Relaxed structures: Os(0001) on SnO2(101) (rutile structure)

The metal film is strained to fit the substrate, and the learned potential PET-MAD placed it. DFT then relaxed the substrate's upper half and the film's two nearest planes, with the rest of the film rigid.

The interface (64 O, 68 Os and 32 Sn atoms), relaxed in r2SCAN+rVV10:
164
Lattice="0 -9.4919 0 11.4451 -4.746 0 0 0 29.1039" pbc="T T F"
O 6.706 -10.986 5.5
O 3.845 -10.373 5.5
O 9.567 -10.373 5.5
O 0.983 -6.239 5.5
O 6.706 -6.239 5.5
O 3.845 -5.627 5.5
O 9.567 -5.627 5.5
O 0.983 -1.494 5.5
Sn 10.806 -11.682 6.372
Sn 2.222 -9.676 6.372
Sn 7.945 -9.676 6.372
Sn 5.083 -6.936 6.372
Sn 10.806 -6.936 6.372
Sn 2.222 -4.93 6.372
Sn 7.945 -4.93 6.372
Sn 5.083 -2.191 6.372
O 9.096 -12.774 7.063
O 0.512 -8.584 7.063
O 6.234 -8.584 7.063
O 3.373 -8.028 7.063
O 9.096 -8.028 7.063
O 0.512 -3.838 7.063
O 6.234 -3.838 7.063
O 3.373 -3.282 7.063
O 4.89 -10.946 8.25
O 10.613 -10.946 8.25
O 7.751 -10.412 8.251
O 4.89 -6.2 8.25
O 10.613 -6.2 8.25
O 2.029 -5.666 8.251
O 7.751 -5.666 8.251
O 2.029 -0.92 8.251
Sn 8.941 -11.911 8.975
Sn 0.357 -9.447 8.975
Sn 6.079 -9.447 8.975
Sn 3.218 -7.165 8.975
Sn 8.941 -7.165 8.975
Sn 0.357 -4.701 8.975
Sn 6.079 -4.701 8.975
Sn 3.218 -2.419 8.975
O 10.15 -13.316 9.797
O 4.428 -8.57 9.797
O 10.15 -8.57 9.797
O 1.567 -8.041 9.797
O 7.289 -8.041 9.797
O 4.428 -3.824 9.797
O 1.567 -3.295 9.797
O 7.289 -3.295 9.797
O 8.815 -10.984 10.848
O 3.148 -6.226 10.793
O 8.846 -6.208 10.849
O 0.238 -5.664 10.793
O 5.978 -5.605 10.845
O 3.12 -1.46 10.825
O 0.255 -0.916 10.843
O 5.99 -10.37 10.868
Sn 10.037 -9.493 11.597
Sn 1.488 -7.156 11.568
Sn 7.138 -7.069 11.636
Sn 7.132 -11.896 11.669
Sn 4.304 -9.457 11.662
Sn 10.054 -4.769 11.7
Sn 4.277 -4.726 11.651
Sn 1.483 -2.382 11.687
O 11.253 -12.754 12.44
O 8.359 -8.556 12.369
O 2.641 -8.581 12.492
O 5.567 -8.047 12.536
O 2.67 -3.83 12.518
O 8.387 -3.828 12.549
O 5.454 -3.251 12.476
O 11.238 -8.065 12.551
O 1.44 -6.087 13.202
O 4.083 -10.42 13.444
O 9.811 -10.381 13.416
O 4.252 -5.742 13.434
O 7.164 -6.222 13.52
O 1.233 -1.373 13.465
O 7.036 -11.121 13.621
O 9.925 -5.645 13.622
Sn 11.26 -11.57 14.133
Sn 8.108 -9.51 14.109
Sn 2.461 -9.522 14.396
Sn 11.121 -7.124 14.404
Sn 5.491 -7.026 14.436
Sn 2.625 -5.016 14.437
Sn 8.219 -4.702 14.415
Sn 5.133 -2.308 14.376
O 3.033 -3.106 15.043
O 6.534 -8.804 15.069
O 3.891 -8.175 15.095
O 1.158 -8.005 15.109
O 5.794 -4.043 15.103
O 9.86 -12.487 15.192
O 0.493 -5.102 15.163
O 9.227 -8.256 15.287
Os 2.771 -3.272 17.041
Os 10.011 -12.014 17.112
Os 7.373 -11.445 17.116
Os 4.729 -10.872 17.095
Os 2.049 -10.283 17.098
Os 9.415 -9.448 17.085
Os 6.681 -8.908 17.086
Os 4.004 -8.34 17.09
Os 1.318 -7.797 17.096
Os 8.782 -6.994 17.07
Os 6.001 -6.412 17.101
Os 3.337 -5.806 17.078
Os 0.638 -5.247 17.108
Os 10.793 -4.991 17.132
Os 8.064 -4.489 17.114
Os 5.457 -3.903 17.073
Os 0.06 -2.702 17.104
Os 11.253 -12.985 19.191
Os 8.557 -12.449 19.21
Os 5.86 -11.89 19.186
Os 10.569 -10.487 19.185
Os 7.88 -9.941 19.172
Os 5.189 -9.378 19.201
Os 2.499 -8.816 19.19
Os 9.91 -7.976 19.198
Os 7.222 -7.421 19.178
Os 4.517 -6.861 19.206
Os 1.829 -6.3 19.189
Os 9.227 -5.475 19.186
Os 6.54 -4.918 19.215
Os 3.848 -4.353 19.178
Os 1.169 -3.785 19.192
Os 3.177 -1.837 19.207
Os 0.493 -1.268 19.203
Os 10.111 -11.981 21.349
Os 7.418 -11.422 21.349
Os 4.725 -10.864 21.349
Os 2.032 -10.305 21.349
Os 9.437 -9.468 21.349
Os 6.745 -8.91 21.349
Os 4.051 -8.351 21.349
Os 1.359 -7.793 21.349
Os 8.764 -6.955 21.349
Os 6.071 -6.397 21.349
Os 3.378 -5.839 21.349
Os 0.685 -5.28 21.349
Os 10.784 -5.001 21.349
Os 8.091 -4.443 21.349
Os 5.398 -3.884 21.349
Os 2.705 -3.326 21.349
Os 0.012 -2.768 21.349
Os 11.233 -13.004 23.504
Os 8.54 -12.446 23.504
Os 5.847 -11.887 23.504
Os 10.559 -10.492 23.504
Os 7.867 -9.933 23.504
Os 5.174 -9.375 23.504
Os 2.481 -8.817 23.504
Os 9.886 -7.979 23.504
Os 7.193 -7.421 23.504
Os 4.5 -6.862 23.504
Os 1.807 -6.304 23.504
Os 9.213 -5.466 23.504
Os 6.52 -4.908 23.504
Os 3.827 -4.35 23.504
Os 1.134 -3.791 23.504
Os 3.154 -1.837 23.504
Os 0.461 -1.279 23.504

The substrate's slab alone (64 O and 32 Sn atoms), relaxed in r2SCAN+rVV10:
96
Lattice="0 -9.4919 0 11.4451 -4.746 0 0 0 29.1039" pbc="T T F"
O 6.706 -10.986 5.5
O 3.845 -10.373 5.5
O 9.567 -10.373 5.5
O 0.983 -6.239 5.5
O 6.706 -6.239 5.5
O 3.845 -5.627 5.5
O 9.567 -5.627 5.5
O 0.983 -1.494 5.5
Sn 10.806 -11.682 6.372
Sn 2.222 -9.676 6.372
Sn 7.945 -9.676 6.372
Sn 5.083 -6.936 6.372
Sn 10.806 -6.936 6.372
Sn 2.222 -4.93 6.372
Sn 7.945 -4.93 6.372
Sn 5.083 -2.191 6.372
O 9.096 -12.774 7.063
O 0.512 -8.584 7.063
O 6.234 -8.584 7.063
O 3.373 -8.028 7.063
O 9.096 -8.028 7.063
O 0.512 -3.838 7.063
O 6.234 -3.838 7.063
O 3.373 -3.282 7.063
O 4.89 -10.946 8.25
O 10.613 -10.946 8.25
O 7.751 -10.412 8.251
O 4.89 -6.2 8.25
O 10.613 -6.2 8.25
O 2.029 -5.666 8.251
O 7.751 -5.666 8.251
O 2.029 -0.92 8.251
Sn 8.941 -11.911 8.975
Sn 0.357 -9.447 8.975
Sn 6.079 -9.447 8.975
Sn 3.218 -7.165 8.975
Sn 8.941 -7.165 8.975
Sn 0.357 -4.701 8.975
Sn 6.079 -4.701 8.975
Sn 3.218 -2.419 8.975
O 10.15 -13.316 9.797
O 4.428 -8.57 9.797
O 10.15 -8.57 9.797
O 1.567 -8.041 9.797
O 7.289 -8.041 9.797
O 4.428 -3.824 9.797
O 1.567 -3.295 9.797
O 7.289 -3.295 9.797
O 8.846 -10.969 10.83
O 5.985 -10.388 10.83
O 3.124 -6.223 10.83
O 8.846 -6.223 10.83
O 0.262 -5.642 10.83
O 5.985 -5.642 10.83
O 3.124 -1.477 10.83
O 0.262 -0.896 10.83
Sn 7.174 -11.819 11.648
Sn 4.313 -9.537 11.648
Sn 10.035 -9.537 11.648
Sn 1.452 -7.073 11.648
Sn 7.174 -7.073 11.648
Sn 4.313 -4.792 11.648
Sn 10.035 -4.792 11.648
Sn 1.452 -2.327 11.648
O 11.218 -12.775 12.368
O 2.634 -8.581 12.368
O 8.356 -8.581 12.368
O 5.495 -8.029 12.368
O 11.218 -8.029 12.368
O 2.634 -3.836 12.368
O 8.356 -3.836 12.368
O 5.495 -3.283 12.368
O 7.021 -10.96 13.56
O 4.16 -10.397 13.56
O 9.882 -10.397 13.56
O 1.299 -6.214 13.56
O 7.021 -6.214 13.56
O 4.16 -5.651 13.56
O 9.882 -5.651 13.56
O 1.299 -1.468 13.56
Sn 11.029 -12.047 14.249
Sn 2.445 -9.309 14.249
Sn 8.168 -9.309 14.249
Sn 5.307 -7.301 14.249
Sn 11.029 -7.301 14.249
Sn 2.445 -4.563 14.249
Sn 8.168 -4.563 14.249
Sn 5.307 -2.556 14.249
O 9.404 -12.743 15.12
O 0.821 -8.614 15.12
O 6.543 -8.614 15.12
O 3.682 -7.997 15.12
O 9.404 -7.997 15.12
O 0.821 -3.868 15.12
O 6.543 -3.868 15.12
O 3.682 -3.251 15.12

The strained film alone (68 Os atoms), relaxed in r2SCAN+rVV10:
68
Lattice="0 -9.4919 0 11.4451 -4.746 0 0 0 29.1039" pbc="T T F"
Os 9.998 -11.46 17.473
Os 7.305 -10.901 17.473
Os 4.612 -10.343 17.473
Os 1.919 -9.785 17.473
Os 9.325 -8.947 17.473
Os 6.632 -8.389 17.473
Os 3.939 -7.83 17.473
Os 1.246 -7.272 17.473
Os 11.345 -6.993 17.473
Os 8.652 -6.434 17.473
Os 5.959 -5.876 17.473
Os 3.266 -5.318 17.473
Os 0.573 -4.76 17.473
Os 10.672 -4.48 17.473
Os 7.979 -3.922 17.473
Os 5.286 -3.364 17.473
Os 2.593 -2.805 17.473
Os 11.156 -12.484 19.567
Os 8.463 -11.925 19.567
Os 5.77 -11.367 19.567
Os 10.483 -9.971 19.567
Os 7.79 -9.413 19.567
Os 5.097 -8.854 19.567
Os 2.404 -8.296 19.567
Os 9.81 -7.459 19.567
Os 7.117 -6.9 19.567
Os 4.424 -6.342 19.567
Os 1.731 -5.784 19.567
Os 9.137 -4.946 19.567
Os 6.444 -4.388 19.567
Os 3.751 -3.829 19.567
Os 1.058 -3.271 19.567
Os 3.077 -1.317 19.567
Os 0.384 -0.758 19.567
Os 9.999 -11.458 21.72
Os 7.306 -10.9 21.72
Os 4.613 -10.341 21.72
Os 1.92 -9.783 21.72
Os 9.326 -8.945 21.72
Os 6.633 -8.387 21.72
Os 3.94 -7.829 21.72
Os 1.247 -7.27 21.72
Os 11.346 -6.991 21.72
Os 8.653 -6.433 21.72
Os 5.96 -5.875 21.72
Os 3.267 -5.316 21.72
Os 0.574 -4.758 21.72
Os 10.672 -4.479 21.72
Os 7.979 -3.92 21.72
Os 5.287 -3.362 21.72
Os 2.594 -2.804 21.72
Os 11.121 -12.482 23.876
Os 8.428 -11.923 23.876
Os 5.735 -11.365 23.876
Os 10.448 -9.969 23.876
Os 7.755 -9.411 23.876
Os 5.062 -8.852 23.876
Os 2.369 -8.294 23.876
Os 9.775 -7.457 23.876
Os 7.082 -6.898 23.876
Os 4.389 -6.34 23.876
Os 1.696 -5.781 23.876
Os 9.102 -4.944 23.876
Os 6.409 -4.386 23.876
Os 3.716 -3.827 23.876
Os 1.023 -3.269 23.876
Os 3.042 -1.315 23.876
Os 0.349 -0.756 23.876
